Relaxed crystal structures

Ra3In2O5F2 (I4/mmm), relaxed in r2SCAN:
{"group": "I4/mmm", "cell": {"a": 4.236, "c": 23.389}, "sites": [["Ra", "2a", 0, 0, 0], ["Ra", "4e", 0, 0, 0.1764], ["In", "4e", 0, 0, 0.4103], ["O", "2b", 0, 0, 0.5], ["O", "8g", 0, 0.5, 0.1018], ["F", "4e", 0, 0, 0.2993]]}

Ra3Ga2O5F2 (I4/mmm), relaxed in r2SCAN:
{"group": "I4/mmm", "cell": {"a": 3.974, "c": 23.769}, "sites": [["Ra", "2a", 0, 0, 0], ["Ra", "4e", 0, 0, 0.1738], ["Ga", "4e", 0, 0, 0.4199], ["O", "2b", 0, 0, 0.5], ["O", "8g", 0, 0.5, 0.0941], ["F", "4e", 0, 0, 0.2971]]}

Sr3In2O5F2 (I4/mmm), relaxed in r2SCAN:
{"group": "I4/mmm", "cell": {"a": 4.146, "c": 21.57}, "sites": [["Sr", "2a", 0, 0, 0], ["Sr", "4e", 0, 0, 0.1762], ["In", "4e", 0, 0, 0.4036], ["O", "2b", 0, 0, 0.5], ["O", "8g", 0, 0.5, 0.1089], ["F", "4e", 0, 0, 0.2893]]}

Ba3Ga2O5F2 (I4/mmm), relaxed in r2SCAN:
{"group": "I4/mmm", "cell": {"a": 3.915, "c": 23.001}, "sites": [["Ba", "2a", 0, 0, 0], ["Ba", "4e", 0, 0, 0.1744], ["Ga", "4e", 0, 0, 0.4177], ["O", "2b", 0, 0, 0.5], ["O", "8g", 0, 0.5, 0.0961], ["F", "4e", 0, 0, 0.2955]]}

Ba3Al2O5F2 (I4/mmm), relaxed in r2SCAN:
{"group": "I4/mmm", "cell": {"a": 3.836, "c": 22.895}, "sites": [["Ba", "2a", 0, 0, 0], ["Ba", "4e", 0, 0, 0.1732], ["Al", "4e", 0, 0, 0.4205], ["O", "2b", 0, 0, 0.5], ["O", "8g", 0, 0.5, 0.0934], ["F", "4e", 0, 0, 0.2966]]}
